Relaxed surfaces of Cd5Tl2Te8 (I-4m2)

Miller indices refer to the conventional cell with roughly a = 9.1 Å, c = 12.8 Å. A slab's termination, or an adsorbate's site, needn't be the most stable one. Unless it was free, the lattice is the bulk crystal's, which may come from another functional.

A (112) slab (15 Cd, 24 Te and 6 Tl atoms), relaxed in r2SCAN+rVV10:
45
Lattice="9.083 0 0 0 12.8503 0 0 0 28.4983" pbc="T T F"
Te 4.592 11.316 7.23
Te 9.066 11.376 7.29
Tl 2.268 10.017 8.153
Cd 6.853 9.997 8.192
Te 6.875 1.72 9.43
Te 2.27 1.708 9.497
Cd 4.559 0.153 9.597
Te 2.589 7.708 9.72
Cd 0.044 0.059 9.809
Te 6.579 7.798 9.803
Cd 0.026 6.841 10.254
Te 4.488 4.868 11.734
Cd 2.266 9.555 11.904
Te 4.534 11.271 11.924
Cd 2.443 2.94 11.99
Tl 6.626 2.99 11.967
Te 0.041 4.634 11.951
Tl 6.924 9.658 12.026
Te 0.118 11.335 12.163
Cd 4.549 0.135 14.249
Te 7.063 1.334 14.242
Cd 4.549 6.012 14.249
Cd 0.007 6.239 14.249
Te 2.327 7.881 14.189
Te 2.034 1.334 14.256
Te 6.77 7.881 14.31
Te 8.98 11.335 16.336
Cd 6.654 2.94 16.508
Tl 2.471 2.99 16.531
Te 9.056 4.634 16.547
Tl 2.173 9.658 16.472
Cd 6.831 9.555 16.594
Te 4.563 11.271 16.574
Te 4.61 4.868 16.765
Cd 9.071 6.841 18.244
Cd 9.053 0.059 18.689
Te 2.518 7.798 18.696
Te 6.508 7.708 18.778
Cd 4.539 0.153 18.901
Te 6.827 1.708 19.001
Te 2.222 1.72 19.068
Cd 2.244 9.997 20.307
Tl 6.83 10.017 20.345
Te 0.031 11.376 21.208
Te 4.505 11.316 21.269

A (301) slab (20 Cd, 32 Te and 8 Tl atoms), relaxed in r2SCAN+rVV10 with the first 28 atoms held:
60
Lattice="9.0866 0 0 4.5433 19.789 0 0 0 28.2068" pbc="T T F"
Te 4.543 0.038 11.937
Te 2.265 9.85 11.91
Te 6.822 9.85 11.91
Cd 2.142 1.589 12.163
Cd 6.944 1.589 12.163
Te 4.543 19.586 12.153
Cd 4.543 11.454 12.289
Tl 9.087 11.649 12.335
Te 4.543 6.171 13.096
Te 9.087 6.29 13.397
Te 6.542 16.279 13.427
Te 11.631 16.279 13.427
Tl 9.087 17.508 13.717
Cd 2.401 7.779 13.889
Cd 6.686 7.779 13.889
Te 2.279 2.559 14.858
Te 6.808 2.559 14.858
Te 4.543 12.535 14.885
Te 9.087 12.294 15.101
Cd 6.944 14.087 15.111
Cd 11.229 14.087 15.111
Cd 9.087 4.162 15.237
Tl 4.543 4.357 15.283
Te 4.543 18.668 16.044
Te 9.087 18.787 16.345
Te 7.088 8.987 16.375
Te 11.085 8.987 16.375
Tl 4.543 10.217 16.665
Te 4.543 0.769 7.208
Te 9.087 1.01 7.512
Cd 2.421 1.956 8.478
Cd 6.666 1.956 8.478
Te 6.835 17.016 8.769
Te 11.338 17.016 8.769
Cd 9.087 18.639 9.32
Tl 4.543 18.591 9.413
Te 9.087 13.536 10.252
Te 2.92 3.783 10.512
Te 6.166 3.783 10.512
Te 4.543 13.524 10.454
Tl 9.087 4.365 10.932
Cd 6.83 15.14 10.867
Cd 11.343 15.14 10.867
Cd 2.191 0.454 16.781
Cd 6.895 0.454 16.781
Cd 2.255 6.519 17.511
Cd 6.832 6.519 17.511
Te 6.837 14.819 17.862
Te 11.336 14.819 17.862
Te 9.087 4.965 18.007
Tl 4.543 16.5 17.984
Te 4.543 5.064 18.068
Cd 9.087 16.501 18.116
Tl 9.087 1.9 19.245
Te 2.968 1.643 19.299
Te 6.118 1.643 19.299
Cd 7.008 18.866 20.266
Cd 11.165 18.866 20.266
Te 4.543 17.663 20.68
Te 9.087 17.212 20.9

A (301) slab (20 Cd, 32 Te and 8 Tl atoms), relaxed in r2SCAN+rVV10 with the first 28 atoms held:
60
Lattice="9.0866 0 0 4.5433 19.789 0 0 0 28.2068" pbc="T T F"
Te 4.543 0.038 11.937
Te 2.265 9.85 11.91
Te 6.822 9.85 11.91
Cd 2.142 1.589 12.163
Cd 6.944 1.589 12.163
Te 4.543 19.586 12.153
Cd 4.543 11.454 12.289
Tl 9.087 11.649 12.335
Te 4.543 6.171 13.096
Te 9.087 6.29 13.397
Te 6.542 16.279 13.427
Te 11.631 16.279 13.427
Tl 9.087 17.508 13.717
Cd 2.401 7.779 13.889
Cd 6.686 7.779 13.889
Te 2.279 2.559 14.858
Te 6.808 2.559 14.858
Te 4.543 12.535 14.885
Te 9.087 12.294 15.101
Cd 6.944 14.087 15.111
Cd 11.229 14.087 15.111
Cd 9.087 4.162 15.237
Tl 4.543 4.357 15.283
Te 4.543 18.668 16.044
Te 9.087 18.787 16.345
Te 7.088 8.987 16.375
Te 11.085 8.987 16.375
Tl 4.543 10.217 16.665
Te 4.543 0.772 7.214
Te 9.087 0.992 7.507
Cd 2.411 1.944 8.47
Cd 6.676 1.944 8.47
Te 6.838 17.01 8.777
Te 11.335 17.01 8.777
Cd 9.087 18.626 9.319
Tl 4.543 18.568 9.415
Te 9.087 13.525 10.243
Te 2.9 3.791 10.501
Te 6.186 3.791 10.501
Te 4.543 13.529 10.462
Cd 6.839 15.12 10.874
Cd 11.334 15.12 10.874
Tl 9.087 4.404 10.96
Cd 2.195 0.445 16.767
Cd 6.892 0.445 16.767
Cd 2.276 6.528 17.512
Cd 6.81 6.528 17.512
Te 6.838 14.822 17.866
Te 11.335 14.822 17.866
Te 9.087 4.988 18.002
Tl 4.543 16.493 17.981
Te 4.543 5.055 18.077
Cd 9.087 16.499 18.122
Tl 9.087 1.985 19.195
Te 2.971 1.645 19.301
Te 6.115 1.645 19.301
Cd 6.999 18.864 20.268
Cd 11.175 18.864 20.268
Te 4.543 17.66 20.687
Te 9.087 17.227 20.906

A (101) slab (10 Cd, 16 Te and 4 Tl atoms), relaxed in r2SCAN+rVV10 with the first 15 atoms held:
30
Lattice="9.0866 0 0 4.5433 7.8651 0 0 0 26.6523" pbc="T T F"
Te 9.087 5.27 11.244
Te 2.545 1.422 11.296
Te 6.542 1.422 11.296
Te 4.543 4.965 11.354
Tl 9.087 2.453 12.025
Cd 6.686 6.623 12.035
Cd 11.487 6.623 12.035
Te 4.543 2.656 14.617
Te 9.087 2.653 14.941
Te 6.822 6.512 14.897
Te 11.351 6.512 14.897
Cd 4.543 7.857 15.849
Tl 4.543 0.155 15.965
Cd 2.401 3.85 15.955
Cd 6.686 3.85 15.955
Te 2.253 3.89 7.339
Te 6.834 3.89 7.339
Te 4.543 0.001 7.352
Te 9.087 0.022 7.393
Tl 4.543 5.223 8.42
Cd 9.087 5.258 8.37
Cd 2.295 1.275 8.458
Cd 6.792 1.275 8.458
Te 7.511 4.118 18.746
Te 10.662 4.118 18.746
Cd 2.169 1.433 18.826
Cd 6.917 1.433 18.826
Tl 4.543 4.435 18.777
Te 4.543 7.582 18.759
Te 4.543 0.025 18.912

A (101) slab (10 Cd, 16 Te and 4 Tl atoms), relaxed in r2SCAN+rVV10 with the first 15 atoms held:
30
Lattice="9.0866 0 0 4.5433 7.8651 0 0 0 26.6523" pbc="T T F"
Te 9.087 5.27 11.244
Te 2.545 1.422 11.296
Te 6.542 1.422 11.296
Te 4.543 4.965 11.354
Tl 9.087 2.453 12.025
Cd 6.686 6.623 12.035
Cd 11.487 6.623 12.035
Te 4.543 2.656 14.617
Te 9.087 2.653 14.941
Te 6.822 6.512 14.897
Te 11.351 6.512 14.897
Cd 4.543 7.857 15.849
Tl 4.543 0.155 15.965
Cd 2.401 3.85 15.955
Cd 6.686 3.85 15.955
Te 4.543 0.003 7.347
Te 2.253 3.892 7.332
Te 6.833 3.892 7.332
Te 9.087 0.023 7.39
Tl 4.543 5.224 8.431
Cd 9.087 5.258 8.374
Cd 2.294 1.28 8.464
Cd 6.792 1.28 8.464
Te 7.496 4.112 18.728
Te 10.678 4.112 18.728
Cd 2.195 1.444 18.816
Cd 6.891 1.444 18.816
Tl 4.543 4.51 18.833
Te 4.543 7.623 18.752
Te 9.087 7.864 18.9
